Relaxed structures: Pca21 Bi2MoO6(100) on Cmc21 SrBi2Ta2O9(100)

1 cell of Bi2MoO6(100) on 3 of SrBi2Ta2O9(100), with [001] along [010]; the film is strained by +2.3% and +1.1% in the plane and −0.5% along its normal. The learned potential PET-MAD placed the film on the substrate, for up to three pairs of terminations. DFT then relaxed up to 6 Å on each side of the interface, with the rest of the substrate held and the rest of the film rigid, and the same atoms of each slab alone.

The interface (52 Bi, 14 Mo, 192 O, 12 Sr and 24 Ta atoms), relaxed in r2SCAN+rVV10:
294
Lattice="0 5.5331 0 -16.554 0 0 0 0 57.6" pbc="T T F"
O -15.161 0.342 6.731
O -9.643 0.342 6.731
O -4.125 0.342 6.731
O -12.399 5.213 6.731
O -6.881 5.213 6.731
O -1.363 5.213 6.731
Bi -11.257 0.95 7.84
Bi -5.739 0.95 7.84
Bi -0.221 0.95 7.84
Bi -14.017 4.596 7.828
Bi -8.499 4.596 7.828
Bi -2.981 4.596 7.828
O -13.682 0.779 9.141
O -8.164 0.779 9.141
O -2.646 0.779 9.141
O -16.439 4.758 9.141
O -10.921 4.758 9.141
O -5.403 4.758 9.141
Ta -13.72 1.353 10.943
Ta -8.202 1.353 10.943
Ta -2.684 1.353 10.943
O -12.26 2.709 10.881
O -6.742 2.709 10.881
O -1.224 2.709 10.881
O -15.021 2.82 10.887
O -9.503 2.82 10.887
O -3.985 2.82 10.887
Ta -16.48 4.178 10.941
Ta -10.962 4.178 10.941
Ta -5.444 4.178 10.941
O -15.109 0.042 11.401
O -9.591 0.042 11.401
O -4.073 0.042 11.401
O -12.349 5.49 11.402
O -6.831 5.49 11.402
O -1.313 5.49 11.402
Sr -16.52 1.392 13.018
Sr -11.002 1.392 13.018
Sr -5.484 1.392 13.018
O -13.663 1.611 13.018
O -8.145 1.611 13.018
O -2.627 1.611 13.018
O -16.422 3.922 13.018
O -10.904 3.922 13.018
O -5.386 3.922 13.018
Sr -13.761 4.141 13.018
Sr -8.243 4.141 13.018
Sr -2.725 4.141 13.018
O -15.144 0.084 14.731
O -9.626 0.084 14.731
O -4.108 0.084 14.731
O -12.385 5.449 14.731
O -6.867 5.449 14.731
O -1.349 5.449 14.731
Ta -13.722 1.373 15.12
Ta -8.204 1.373 15.12
Ta -2.686 1.373 15.12
O -12.19 2.648 15.12
O -6.672 2.648 15.12
O -1.154 2.648 15.12
O -14.949 2.885 15.12
O -9.431 2.885 15.12
O -3.913 2.885 15.12
Ta -16.48 4.16 15.12
Ta -10.963 4.16 15.12
Ta -5.444 4.16 15.12
O -13.643 1.032 16.968
O -8.125 1.032 16.968
O -2.607 1.032 16.968
O -16.402 4.501 16.968
O -10.884 4.501 16.968
O -5.366 4.501 16.968
Bi -11.249 1.216 17.963
Bi -5.731 1.216 17.963
Bi -0.213 1.216 17.963
Bi -14.008 4.317 17.963
Bi -8.49 4.317 17.963
Bi -2.972 4.317 17.963
O -15.258 0.055 19.24
O -9.74 0.055 19.24
O -4.222 0.055 19.24
O -12.499 2.712 19.175
O -6.981 2.712 19.175
O -1.463 2.712 19.175
O -15.258 2.821 19.175
O -9.74 2.821 19.175
O -4.222 2.821 19.175
O -12.499 5.478 19.24
O -6.981 5.478 19.24
O -1.463 5.478 19.24
Bi -14.008 1.55 20.451
Bi -8.49 1.55 20.451
Bi -2.972 1.55 20.451
Bi -11.249 3.983 20.451
Bi -5.731 3.983 20.451
Bi -0.213 3.983 20.451
O -16.402 1.734 21.446
O -10.884 1.734 21.446
O -5.366 1.734 21.446
O -13.643 3.799 21.446
O -8.125 3.799 21.446
O -2.607 3.799 21.446
O -14.949 0.118 23.295
O -9.431 0.118 23.295
O -3.913 0.118 23.295
Ta -16.48 1.393 23.294
Ta -10.963 1.393 23.294
Ta -5.444 1.393 23.294
Ta -13.722 4.14 23.294
Ta -8.204 4.14 23.294
Ta -2.686 4.14 23.294
O -12.19 5.415 23.295
O -6.672 5.415 23.295
O -1.154 5.415 23.295
O -12.385 2.682 23.683
O -6.867 2.682 23.683
O -1.349 2.682 23.683
O -15.144 2.851 23.683
O -9.626 2.851 23.683
O -4.108 2.851 23.683
O -16.422 1.156 25.396
O -10.904 1.156 25.396
O -5.386 1.156 25.396
Sr -13.761 1.375 25.396
Sr -8.243 1.375 25.396
Sr -2.725 1.375 25.396
Sr -16.52 4.158 25.396
Sr -11.002 4.158 25.396
Sr -5.484 4.158 25.396
O -13.663 4.378 25.396
O -8.145 4.378 25.396
O -2.627 4.378 25.396
O -1.315 2.72 27
O -9.608 2.812 26.998
O -12.354 2.724 27.142
O -6.842 2.71 27.114
O -15.118 2.824 27.124
O -4.074 2.81 27.113
Ta -10.964 1.392 27.449
Ta -2.684 4.13 27.445
O -1.217 5.479 27.45
O -15.016 0.093 27.524
O -9.483 0.068 27.462
O -3.978 0.053 27.519
Ta -16.516 1.419 27.504
Ta -5.471 1.366 27.489
Ta -8.255 4.103 27.514
Ta -13.742 4.15 27.526
O -6.737 5.438 27.532
O -12.25 5.485 27.484
O -10.685 1.759 29.299
O -5.371 1.796 29.33
O -8.338 3.684 29.333
O -2.353 3.733 29.261
O -16.534 1.796 29.356
O -13.625 3.864 29.364
Bi -14.278 1.336 30.319
Bi -6.014 3.807 30.296
Bi -8.853 1.338 30.524
Bi -0.538 4.041 30.473
Bi -3.226 1.703 30.562
Bi -11.528 3.717 30.566
O -4.116 3.544 31.194
O -12.513 1.996 31.343
O -6.878 2.472 31.637
O -15.114 2.943 31.63
O -15.092 0.131 31.815
O -9.958 2.626 31.834
O -1.622 2.716 31.777
O -1.686 5.392 31.831
O -10.007 5.479 31.754
O -6.699 5.291 32.017
O -12.69 4.625 32.346
O -4.346 1.176 32.36
Mo -14.402 4.02 32.944
Mo -6.108 1.093 33.038
Bi -11.353 1.04 33.087
Bi -2.994 4.112 33.122
Bi -0.419 1.129 33.266
Bi -8.708 3.811 33.353
O -7.778 1.563 33.745
O -16.017 4.376 33.719
O -13.838 2.793 34.078
O -5.542 2.999 34.217
O -5.594 0.239 34.517
O -1.807 2.699 34.455
O -10.028 5.3 34.521
O -10.083 2.593 34.591
O -1.753 5.481 34.6
O -13.874 5.51 34.672
O -15.93 1.678 35.434
O -7.636 4.414 35.476
Mo -5.872 3.879 35.724
Bi -8.778 1.06 35.785
Bi -0.518 3.831 35.782
Mo -14.192 1.207 35.901
Bi -3.089 1.096 35.999
Bi -11.335 3.872 35.974
O -12.445 1.692 36.212
O -4.152 4.344 36.208
O -6.198 2.572 36.855
O -14.517 3.114 36.987
O -1.814 2.575 37.164
O -10.111 5.398 37.184
O -10.085 2.664 37.292
O -1.841 5.369 37.294
O -14.525 0.346 37.422
O -6.222 5.365 37.525
O -4.181 1.566 38.165
O -12.432 4.44 38.199
Bi -3.083 3.806 38.441
Bi -11.356 1.111 38.451
Mo -14.205 3.943 38.518
Mo -5.947 1.184 38.618
Bi -0.524 1.028 38.694
Bi -8.804 3.853 38.683
O -7.717 1.701 38.906
O -15.954 4.37 38.988
O -13.856 2.619 39.629
O -5.635 3.139 39.69
O -1.787 2.605 39.856
O -10.076 5.444 39.857
O -10.081 2.672 39.997
O -1.794 5.37 40.002
O -5.645 0.378 40.168
O -13.858 5.384 40.225
O -15.958 1.601 40.867
O -7.711 4.468 40.952
Bi -8.801 1.087 41.175
Bi -0.519 3.794 41.163
Mo -5.941 3.951 41.237
Mo -14.206 1.177 41.334
Bi -3.095 1.034 41.423
Bi -11.358 3.875 41.404
O -12.432 1.674 41.653
O -4.175 4.337 41.691
O -6.215 2.598 42.328
O -14.524 3.108 42.432
O -1.808 2.593 42.573
O -10.072 5.434 42.591
O -10.071 2.669 42.71
O -1.809 5.359 42.727
O -14.525 0.346 42.867
O -6.222 5.365 42.969
O -4.181 1.566 43.609
O -12.432 4.44 43.643
Bi -11.356 1.111 43.895
Bi -3.083 3.806 43.886
Mo -14.205 3.943 43.962
Bi -0.524 1.028 44.139
Mo -5.947 1.184 44.063
Bi -8.804 3.853 44.127
O -7.717 1.701 44.35
O -15.954 4.37 44.432
O -13.856 2.619 45.074
O -5.635 3.139 45.135
O -1.787 2.605 45.301
O -10.076 5.444 45.301
O -10.074 2.686 45.474
O -1.801 5.344 45.487
O -5.601 0.377 45.603
O -13.84 5.437 45.574
O -7.757 4.476 46.229
O -15.991 1.546 46.278
Bi -0.449 3.725 46.55
Bi -8.759 0.998 46.658
Mo -14.184 1.2 46.728
Mo -5.991 3.961 46.671
Bi -11.267 3.901 46.847
Bi -3.086 0.814 46.961
O -12.437 1.761 47.104
O -4.272 4.369 47.294
O -6.383 2.62 47.687
O -14.706 3.068 47.851
O -1.711 2.515 48.028
O -10.14 5.456 48.094
O -14.418 0.278 48.184
O -10.075 2.675 48.245
O -6.588 5.449 48.266
O -1.75 5.307 48.395
O -4.309 1.689 49.129
Bi -11.555 1.105 49.252
Bi -0.334 1.125 49.35
Mo -5.969 0.996 49.526
Mo -14.265 3.759 49.472
O -12.53 4.347 49.455
Bi -2.882 3.377 49.605
Bi -9.085 3.287 50.048
O -7.288 2.076 50.142
O -15.662 4.621 50.164
O -14.16 2.32 50.413
O -1.689 2.022 50.672
O -10.134 1.706 50.769
O -5.627 5.479 50.817

The strained slab of Pca21 Bi2MoO6(100) alone (28 Bi, 14 Mo and 84 O atoms), relaxed in r2SCAN+rVV10:
126
Lattice="0 5.5331 0 -16.554 0 0 0 0 33.6" pbc="T T F"
O -14.494 2.701 7.26
O -9.979 4.373 7.328
O -1.92 4.675 7.445
O -5.914 5.058 7.663
Bi -11.002 0.448 8.006
O -4.4 1.813 8.001
O -12.823 4.809 7.953
Bi -0.737 0.533 8.457
O -7.603 1.54 8.518
Mo -5.868 0.965 8.6
Mo -14.159 3.741 8.556
Bi -3.286 3.823 8.778
Bi -8.567 3.79 8.851
O -15.824 4.442 8.935
O -1.864 2.485 9.736
O -13.578 2.638 9.815
O -10.075 5.387 9.844
O -5.803 3.048 9.862
O -10.003 2.621 9.963
O -1.849 5.237 10.085
O -5.532 0.293 10.242
O -13.748 5.323 10.39
O -15.875 1.546 10.769
Bi -0.517 3.524 11.133
O -7.74 4.468 11.054
Bi -8.892 1.073 11.254
Mo -14.162 1.137 11.396
Bi -11.388 3.723 11.409
Mo -5.977 3.918 11.358
Bi -3.133 0.913 11.536
O -4.153 4.252 11.744
O -12.409 1.679 11.855
O -6.268 2.586 12.481
O -14.587 3.066 12.507
O -1.807 2.515 12.601
O -10.1 5.407 12.606
O -10.047 2.607 12.745
O -1.822 5.29 12.813
O -14.529 0.304 12.923
O -6.226 5.323 13.026
O -4.184 1.524 13.665
O -12.435 4.398 13.7
Bi -3.087 3.764 13.942
Bi -11.36 1.069 13.952
Mo -14.209 3.901 14.018
Mo -5.951 1.142 14.119
Bi -0.528 0.986 14.195
Bi -8.807 3.811 14.184
O -7.721 1.659 14.407
O -15.958 4.328 14.489
O -13.859 2.577 15.13
O -5.639 3.098 15.191
O -1.791 2.563 15.357
O -10.08 5.402 15.357
O -10.084 2.63 15.497
O -1.797 5.328 15.503
O -5.648 0.336 15.669
O -13.861 5.342 15.726
O -15.961 1.559 16.368
O -7.715 4.426 16.453
Bi -8.804 1.046 16.675
Bi -0.523 3.752 16.664
Mo -5.945 3.909 16.738
Mo -14.21 1.135 16.835
Bi -3.098 0.992 16.924
Bi -11.361 3.833 16.905
O -12.436 1.632 17.153
O -4.179 4.295 17.192
O -6.219 2.556 17.829
O -14.528 3.066 17.932
O -1.812 2.551 18.074
O -10.075 5.392 18.092
O -10.075 2.627 18.211
O -1.813 5.317 18.228
O -14.529 0.304 18.367
O -6.226 5.323 18.47
O -4.184 1.524 19.11
O -12.435 4.398 19.144
Bi -11.36 1.069 19.396
Bi -3.087 3.764 19.386
Mo -14.209 3.901 19.463
Bi -0.528 0.986 19.639
Mo -5.951 1.142 19.563
Bi -8.807 3.811 19.628
O -7.721 1.659 19.851
O -15.958 4.328 19.933
O -13.859 2.577 20.574
O -5.639 3.098 20.635
O -1.791 2.563 20.801
O -10.08 5.402 20.802
O -10.078 2.644 20.974
O -1.805 5.302 20.988
O -5.605 0.335 21.104
O -13.843 5.395 21.075
O -7.761 4.434 21.73
O -15.995 1.504 21.779
Bi -0.452 3.683 22.051
Bi -8.763 0.956 22.159
Mo -14.188 1.158 22.228
Mo -5.995 3.919 22.172
Bi -11.271 3.859 22.348
Bi -3.09 0.772 22.462
O -12.441 1.719 22.605
O -4.276 4.327 22.795
O -6.387 2.578 23.188
O -14.71 3.026 23.352
O -1.715 2.473 23.529
O -10.144 5.414 23.594
O -14.422 0.236 23.684
O -10.079 2.633 23.746
O -6.591 5.407 23.767
O -1.753 5.266 23.896
O -4.313 1.647 24.63
Bi -11.559 1.063 24.753
Bi -0.338 1.083 24.851
Mo -5.973 0.954 25.026
Mo -14.269 3.717 24.972
O -12.534 4.305 24.956
Bi -2.885 3.335 25.106
Bi -9.089 3.245 25.548
O -7.292 2.034 25.643
O -15.665 4.579 25.665
O -14.164 2.278 25.914
O -1.692 1.98 26.173
O -10.138 1.664 26.27
O -5.63 5.437 26.317

The interface (52 Bi, 14 Mo, 192 O, 12 Sr and 24 Ta atoms), relaxed in r2SCAN+rVV10:
294
Lattice="0 5.5331 0 -16.554 0 0 0 0 60.48" pbc="T T F"
O -15.161 0.342 7.881
O -9.643 0.342 7.881
O -4.125 0.342 7.881
O -12.399 5.213 7.881
O -6.881 5.213 7.881
O -1.363 5.213 7.881
Bi -11.257 0.95 8.991
Bi -5.739 0.95 8.991
Bi -0.221 0.95 8.991
Bi -14.017 4.596 8.979
Bi -8.499 4.596 8.979
Bi -2.981 4.596 8.979
O -13.682 0.779 10.292
O -8.164 0.779 10.292
O -2.646 0.779 10.292
O -16.439 4.758 10.292
O -10.921 4.758 10.292
O -5.403 4.758 10.292
O -12.26 2.709 12.031
O -6.742 2.709 12.031
O -1.224 2.709 12.031
O -15.021 2.82 12.037
O -9.503 2.82 12.037
O -3.985 2.82 12.037
Ta -13.72 1.353 12.093
Ta -8.202 1.353 12.093
Ta -2.684 1.353 12.093
Ta -16.48 4.178 12.092
Ta -10.962 4.178 12.092
Ta -5.444 4.178 12.092
O -15.109 0.042 12.551
O -9.591 0.042 12.551
O -4.073 0.042 12.551
O -12.349 5.49 12.552
O -6.831 5.49 12.552
O -1.313 5.49 12.552
Sr -16.52 1.392 14.169
Sr -11.002 1.392 14.169
Sr -5.484 1.392 14.169
O -13.663 1.611 14.169
O -8.145 1.611 14.169
O -2.627 1.611 14.169
O -16.422 3.922 14.169
O -10.904 3.922 14.169
O -5.386 3.922 14.169
Sr -13.761 4.141 14.169
Sr -8.243 4.141 14.169
Sr -2.725 4.141 14.169
O -15.144 0.084 15.882
O -9.626 0.084 15.882
O -4.108 0.084 15.882
O -12.385 5.449 15.882
O -6.867 5.449 15.882
O -1.349 5.449 15.882
Ta -13.722 1.373 16.27
Ta -8.204 1.373 16.27
Ta -2.686 1.373 16.27
O -12.19 2.648 16.27
O -6.672 2.648 16.27
O -1.154 2.648 16.27
O -14.949 2.885 16.27
O -9.431 2.885 16.27
O -3.913 2.885 16.27
Ta -16.48 4.16 16.27
Ta -10.963 4.16 16.27
Ta -5.444 4.16 16.27
O -13.643 1.032 18.119
O -8.125 1.032 18.119
O -2.607 1.032 18.119
O -16.402 4.501 18.119
O -10.884 4.501 18.119
O -5.366 4.501 18.119
Bi -11.249 1.216 19.113
Bi -5.731 1.216 19.113
Bi -0.213 1.216 19.113
Bi -14.008 4.317 19.113
Bi -8.49 4.317 19.113
Bi -2.972 4.317 19.113
O -12.499 2.712 20.325
O -6.981 2.712 20.325
O -1.463 2.712 20.325
O -15.258 2.821 20.325
O -9.74 2.821 20.325
O -4.222 2.821 20.325
O -15.258 0.055 20.39
O -9.74 0.055 20.39
O -4.222 0.055 20.39
O -12.499 5.478 20.39
O -6.981 5.478 20.39
O -1.463 5.478 20.39
Bi -14.008 1.55 21.602
Bi -8.49 1.55 21.602
Bi -2.972 1.55 21.602
Bi -11.249 3.983 21.602
Bi -5.731 3.983 21.602
Bi -0.213 3.983 21.602
O -16.402 1.734 22.596
O -10.884 1.734 22.596
O -5.366 1.734 22.596
O -13.643 3.799 22.596
O -8.125 3.799 22.596
O -2.607 3.799 22.596
O -14.949 0.118 24.445
O -9.431 0.118 24.445
O -3.913 0.118 24.445
Ta -16.48 1.393 24.445
Ta -10.963 1.393 24.445
Ta -5.444 1.393 24.445
Ta -13.722 4.14 24.445
Ta -8.204 4.14 24.445
Ta -2.686 4.14 24.445
O -12.19 5.415 24.445
O -6.672 5.415 24.445
O -1.154 5.415 24.445
O -12.385 2.682 24.833
O -6.867 2.682 24.833
O -1.349 2.682 24.833
O -15.144 2.851 24.833
O -9.626 2.851 24.833
O -4.108 2.851 24.833
O -16.422 1.156 26.546
O -10.904 1.156 26.546
O -5.386 1.156 26.546
Sr -13.761 1.375 26.546
Sr -8.243 1.375 26.546
Sr -2.725 1.375 26.546
Sr -16.52 4.158 26.546
Sr -11.002 4.158 26.546
Sr -5.484 4.158 26.546
O -13.663 4.378 26.546
O -8.145 4.378 26.546
O -2.627 4.378 26.546
O -6.845 2.709 28.135
O -15.117 2.823 28.129
O -12.354 2.72 28.244
O -1.314 2.736 28.188
O -9.596 2.809 28.214
O -4.102 2.813 28.203
O -15.023 0.084 28.648
Ta -16.452 1.442 28.604
Ta -13.684 4.144 28.589
Ta -8.151 4.105 28.617
O -6.734 5.459 28.638
O -9.484 0.024 28.697
O -3.975 0.06 28.708
Ta -10.923 1.396 28.671
Ta -5.434 1.41 28.651
Ta -2.688 4.125 28.667
O -12.25 5.48 28.656
O -1.21 5.503 28.754
O -5.691 1.872 30.442
O -16.357 2.111 30.446
O -2.738 3.5 30.42
O -13.901 3.712 30.392
O -10.896 1.838 30.48
O -8.089 3.533 30.456
Bi -16.116 4.115 31.325
Bi -10.508 3.868 31.527
Bi -7.941 1.683 31.666
Bi -13.62 1.869 31.764
Bi -2.054 1.87 31.892
Bi -5.1 3.64 31.857
O -12.271 3.273 32.504
O -1.215 3.687 32.568
O -3.982 2.086 32.678
O -9.338 2.751 32.823
O -14.973 3.209 32.803
O -6.573 2.551 32.995
O -10.215 0.005 33.157
O -5.919 5.022 33.54
O -13.702 1.313 33.91
O -3.231 4.451 34.064
O -1.703 1.824 34.166
Bi -13.12 3.381 34.577
Bi -4.639 0.768 34.689
Mo -10.117 0.861 34.712
O -11.355 2.138 34.736
Mo -1.887 3.514 34.811
Bi -7.232 3.783 34.865
O -8.382 1.153 35.005
Bi -15.596 0.981 35.132
O -0.278 4.182 35.192
O -10.618 5.147 35.864
O -5.9 2.498 35.999
O -2.443 0.131 36.197
O -14.459 2.488 36.191
O -5.952 5.234 36.194
O -2.502 2.947 36.392
O -14.406 5.261 36.38
O -10.111 2.371 36.748
O -0.264 1.611 37.113
O -8.373 4.386 37.22
Bi -7.275 0.87 37.452
Mo -1.998 1.056 37.593
Bi -15.611 3.717 37.573
Bi -4.758 3.654 37.722
Mo -10.103 3.827 37.663
Bi -12.973 0.863 37.753
O -11.929 4.28 37.947
O -3.72 1.497 38.128
O -1.569 5.305 38.731
O -9.867 0.267 38.784
O -14.292 2.562 38.906
O -6.049 5.287 38.919
O -6.068 2.49 39.011
O -14.298 5.317 39.064
O -9.859 3.024 39.213
O -1.608 2.511 39.316
O -11.952 1.585 39.99
O -3.649 4.245 39.956
Bi -4.746 0.951 40.232
Bi -13.028 3.79 40.242
Mo -10.178 1.089 40.309
Mo -1.883 3.863 40.409
Bi -15.58 0.999 40.474
Bi -7.305 3.707 40.485
O -0.113 4.38 40.697
O -8.43 1.516 40.779
O -10.528 5.298 41.42
O -2.194 0.285 41.481
O -14.307 2.59 41.648
O -6.043 5.284 41.647
O -6.036 2.515 41.793
O -14.303 5.351 41.787
O -10.526 2.529 42.016
O -2.185 3.056 41.959
O -0.119 1.614 42.743
O -8.426 4.28 42.658
Bi -7.311 0.94 42.954
Mo -1.888 1.097 43.028
Bi -15.583 3.766 42.965
Mo -10.178 3.855 43.125
Bi -13.026 1.02 43.195
Bi -4.735 3.713 43.214
O -11.951 4.353 43.443
O -3.655 1.482 43.482
O -1.615 5.276 44.119
O -9.859 0.254 44.222
O -14.312 2.58 44.382
O -6.022 5.272 44.364
O -6.021 2.505 44.518
O -14.313 5.348 44.501
O -9.859 3.024 44.657
O -1.608 2.511 44.76
O -11.952 1.585 45.434
O -3.649 4.245 45.4
Bi -4.746 0.951 45.676
Bi -13.028 3.79 45.686
Mo -10.178 1.089 45.753
Bi -15.58 0.999 45.918
Bi -7.305 3.707 45.929
Mo -1.883 3.863 45.853
O -0.113 4.38 46.141
O -8.43 1.516 46.223
O -2.194 0.285 46.926
O -10.528 5.298 46.864
O -14.307 2.59 47.092
O -6.043 5.284 47.091
O -6.035 2.531 47.268
O -14.31 5.353 47.257
O -10.537 2.567 47.43
O -2.192 3.066 47.394
O -0.061 1.573 48.011
O -8.386 4.277 48.008
Bi -7.368 0.882 48.386
Bi -15.681 3.667 48.41
Mo -1.851 1.124 48.457
Bi -13.145 1.068 48.635
Mo -10.128 3.857 48.567
Bi -4.831 3.762 48.677
O -3.585 1.592 49.015
O -11.862 4.414 49.019
O -1.566 5.325 49.52
O -9.639 0.224 49.639
O -14.313 2.602 49.861
O -6.025 5.299 49.901
O -6.069 2.512 50.022
O -1.198 2.583 49.989
O -9.703 2.952 49.998
O -14.355 5.361 50.023
O -3.576 4.042 50.995
Bi -4.72 1.031 51.066
O -11.877 1.478 51.069
Bi -12.985 3.851 51.059
Mo -10.206 0.833 51.22
Mo -1.886 3.532 51.334
Bi -7.322 3.139 51.74
Bi -15.512 0.487 51.766
O -0.672 4.735 51.965
O -8.875 1.682 52.123
O -10.434 4.926 52.126
O -6.087 1.751 52.565
O -2.058 2.365 52.566
O -14.389 4.536 52.572

The strained slab of Pca21 Bi2MoO6(100) alone (28 Bi, 14 Mo and 84 O atoms), relaxed in r2SCAN+rVV10:
126
Lattice="0 5.5331 0 -16.554 0 0 0 0 32" pbc="T T F"
O -14.231 1.722 6.523
O -5.943 4.519 6.534
O -9.983 5.154 6.506
O -1.615 2.119 6.948
O -3.153 4.433 6.937
O -11.395 1.972 7.133
Bi -13.13 3.221 7.302
Bi -4.706 0.351 7.361
Mo -10.167 0.77 7.75
Mo -1.844 3.563 7.845
Bi -15.637 1.042 8.031
Bi -7.325 3.774 8.011
O -0.176 4.212 8.007
O -8.481 1.288 8.093
O -2.377 0.175 9.08
O -14.249 2.563 9.069
O -10.834 5.327 9.088
O -5.954 5.251 9.085
O -6.023 2.511 9.172
O -14.301 5.337 9.209
O -2.432 2.973 9.428
O -10.515 2.525 9.574
O -8.467 4.323 10.045
O -0.214 1.632 10.082
Bi -7.204 0.978 10.418
Mo -1.952 1.073 10.515
Bi -15.457 3.81 10.455
Mo -10.202 3.866 10.617
Bi -12.933 0.902 10.671
Bi -4.694 3.638 10.7
O -3.693 1.493 11.066
O -11.976 4.345 11.08
O -1.557 5.301 11.639
O -9.821 0.259 11.722
O -14.275 2.574 11.827
O -6.008 5.274 11.834
O -6.047 2.469 11.963
O -14.321 5.32 11.959
O -9.846 3.021 12.141
O -1.595 2.507 12.244
O -11.939 1.582 12.918
O -3.636 4.242 12.884
Bi -4.734 0.948 13.16
Mo -10.166 1.085 13.237
Bi -13.015 3.786 13.17
Mo -1.87 3.859 13.337
Bi -15.567 0.995 13.402
Bi -7.293 3.704 13.413
O -0.1 4.376 13.625
O -8.417 1.512 13.707
O -10.515 5.294 14.348
O -2.182 0.282 14.409
O -14.294 2.586 14.576
O -6.03 5.28 14.575
O -6.023 2.512 14.721
O -14.29 5.348 14.716
O -10.513 2.526 14.944
O -2.172 3.053 14.887
O -8.413 4.277 15.586
O -0.106 1.61 15.671
Bi -7.298 0.936 15.882
Bi -15.57 3.763 15.893
Mo -1.875 1.093 15.956
Bi -13.013 1.017 16.123
Bi -4.722 3.71 16.142
Mo -10.165 3.852 16.053
O -3.642 1.479 16.41
O -11.939 4.349 16.372
O -1.602 5.273 17.047
O -9.846 0.251 17.151
O -14.3 2.576 17.31
O -6.009 5.268 17.292
O -6.008 2.501 17.446
O -14.3 5.344 17.429
O -9.846 3.021 17.585
O -1.595 2.507 17.688
O -3.636 4.242 18.328
O -11.939 1.582 18.362
Bi -4.734 0.948 18.604
Bi -13.015 3.786 18.614
Mo -10.166 1.085 18.681
Bi -15.567 0.995 18.846
Mo -1.87 3.859 18.782
Bi -7.293 3.704 18.857
O -0.1 4.376 19.07
O -8.417 1.512 19.151
O -10.515 5.294 19.792
O -2.182 0.282 19.854
O -14.294 2.586 20.02
O -6.03 5.28 20.019
O -6.022 2.527 20.196
O -14.297 5.35 20.185
O -2.179 3.062 20.322
O -10.524 2.563 20.358
O -0.048 1.569 20.939
O -8.373 4.274 20.936
Bi -7.355 0.878 21.314
Bi -15.668 3.664 21.338
Mo -1.838 1.121 21.385
Mo -10.115 3.853 21.495
Bi -13.132 1.064 21.563
Bi -4.818 3.758 21.605
O -3.572 1.589 21.943
O -11.849 4.411 21.948
O -1.553 5.322 22.448
O -9.626 0.22 22.567
O -14.3 2.599 22.789
O -6.012 5.295 22.829
O -1.185 2.579 22.917
O -9.69 2.949 22.926
O -6.057 2.508 22.95
O -14.342 5.358 22.951
O -3.563 4.038 23.923
Bi -4.707 1.028 23.994
O -11.864 1.474 23.997
Bi -12.972 3.847 23.987
Mo -10.193 0.83 24.148
Mo -1.873 3.528 24.262
Bi -15.499 0.483 24.695
Bi -7.309 3.135 24.668
O -0.659 4.732 24.893
O -8.862 1.679 25.051
O -10.422 4.923 25.054
O -6.074 1.748 25.493
O -2.046 2.361 25.494
O -14.376 4.532 25.5
